Relaxed surfaces of ThRu2Si2 (I4/mmm)

Miller indices refer to the conventional cell with roughly a = 4.2 Å, c = 9.8 Å. A slab's termination, or an adsorbate's site, needn't be the most stable one. Unless it was free, the lattice is the bulk crystal's, which may come from another functional.

A (001) slab with H added as an adsorbate (HRu8Si8Th4), relaxed in RPBE with the first 13 atoms held:
21
Lattice="5.9922 0 0 0 5.9922 0 0 0 25.4562" pbc="T T F"
Th 0 0 7.029
Si 2.996 0 7.828
Si 0 2.996 7.828
Ru 1.528 1.528 9.004
Ru 4.465 1.528 9.004
Ru 1.528 4.465 9.004
Ru 4.465 4.465 9.004
Si 0 0 10.163
Si 2.996 2.996 10.254
Th 2.996 0 11.478
Th 0 2.996 11.478
Si 0 0 12.702
Si 2.996 2.996 12.793
Ru 1.47 1.48 13.971
Ru 4.507 1.465 13.951
Ru 1.47 4.512 13.971
Ru 4.507 4.528 13.951
Si 2.968 0 15.13
Si 5.986 2.996 15.09
Th 3.109 2.996 15.957
H 5.512 2.996 16.642

A (001) slab with H added as an adsorbate (HRu8Si8Th4), relaxed in RPBE with the first 13 atoms held:
21
Lattice="5.9922 0 0 0 5.9922 0 0 0 25.4562" pbc="T T F"
Th 0 0 7.029
Si 2.996 0 7.828
Si 0 2.996 7.828
Ru 1.528 1.528 9.004
Ru 4.465 1.528 9.004
Ru 1.528 4.465 9.004
Ru 4.465 4.465 9.004
Si 0 0 10.163
Si 2.996 2.996 10.254
Th 2.996 0 11.478
Th 0 2.996 11.478
Si 0 0 12.702
Si 2.996 2.996 12.793
Ru 1.482 1.469 13.968
Ru 4.51 1.469 13.968
Ru 1.482 4.523 13.968
Ru 4.51 4.523 13.968
Si 0 2.996 15.086
Si 2.996 0 15.15
Th 2.996 2.996 15.946
H 0 2.996 16.675
